Relaxed crystal structures

IrGe3 (Im-3), relaxed in r2SCAN:
{"group": "Im-3", "cell": {"a": 8.624}, "sites": [["Ir", "8c", 0.25, 0.25, 0.25], ["Ge", "24g", 0, 0.3431, 0.1494]]}

NaIrGe3 (I4mm), relaxed in r2SCAN:
{"group": "I4mm", "cell": {"a": 4.415, "c": 10}, "sites": [["Na", "2a", 0, 0, 0], ["Ir", "2a", 0, 0, 0.6399], ["Ge", "2a", 0, 0, 0.4028], ["Ge", "4b", 0, 0.5, 0.2474]]}

KIrGe3 (I4mm), relaxed in r2SCAN:
{"group": "I4mm", "cell": {"a": 4.506, "c": 10.089}, "sites": [["K", "2a", 0, 0, 0], ["Ir", "2a", 0, 0, 0.6461], ["Ge", "2a", 0, 0, 0.4068], ["Ge", "4b", 0, 0.5, 0.2499]]}

RbIrGe3 (I4mm), relaxed in r2SCAN:
{"group": "I4mm", "cell": {"a": 4.559, "c": 10.209}, "sites": [["Rb", "2a", 0, 0, 0], ["Ir", "2a", 0, 0, 0.6456], ["Ge", "2a", 0, 0, 0.405], ["Ge", "4b", 0, 0.5, 0.2488]]}

KBaIr2Ge6 (P4mm), relaxed in r2SCAN:
{"group": "P4mm", "cell": {"a": 4.544, "c": 10.143}, "sites": [["K", "1a", 0, 0, 0], ["Ba", "1b", 0.5, 0.5, 0.4994], ["Ir", "1a", 0, 0, 0.6489], ["Ir", "1b", 0.5, 0.5, 0.1478], ["Ge", "1a", 0, 0, 0.4081], ["Ge", "1b", 0.5, 0.5, 0.9084], ["Ge", "2c", 0.5, 0, 0.2467], ["Ge", "2c", 0.5, 0, 0.7543]]}

BaIr2Ge5 (P4mm), relaxed in r2SCAN:
{"group": "P4mm", "cell": {"a": 4.497, "c": 7.706}, "sites": [["Ba", "1b", 0.5, 0.5, 0.663], ["Ir", "1b", 0.5, 0.5, 0.1739], ["Ir", "1a", 0, 0, 0.8467], ["Ge", "2c", 0.5, 0, -0.0063], ["Ge", "2c", 0.5, 0, 0.3354], ["Ge", "1a", 0, 0, 0.5294]]}

KBaIr2Ge6 (Amm2), relaxed in r2SCAN:
{"group": "Amm2", "cell": {"a": 6.413, "b": 6.422, "c": 10.165}, "sites": [["K", "2a", 0, 0, 0], ["Ba", "2b", 0.5, 0, 0.4993], ["Ir", "2a", 0, 0, 0.6493], ["Ir", "2b", 0.5, 0, 0.1468], ["Ge", "2a", 0, 0, 0.4089], ["Ge", "2b", 0.5, 0, 0.9077], ["Ge", "8f", 0.2486, 0.2485, 0.2506]]}
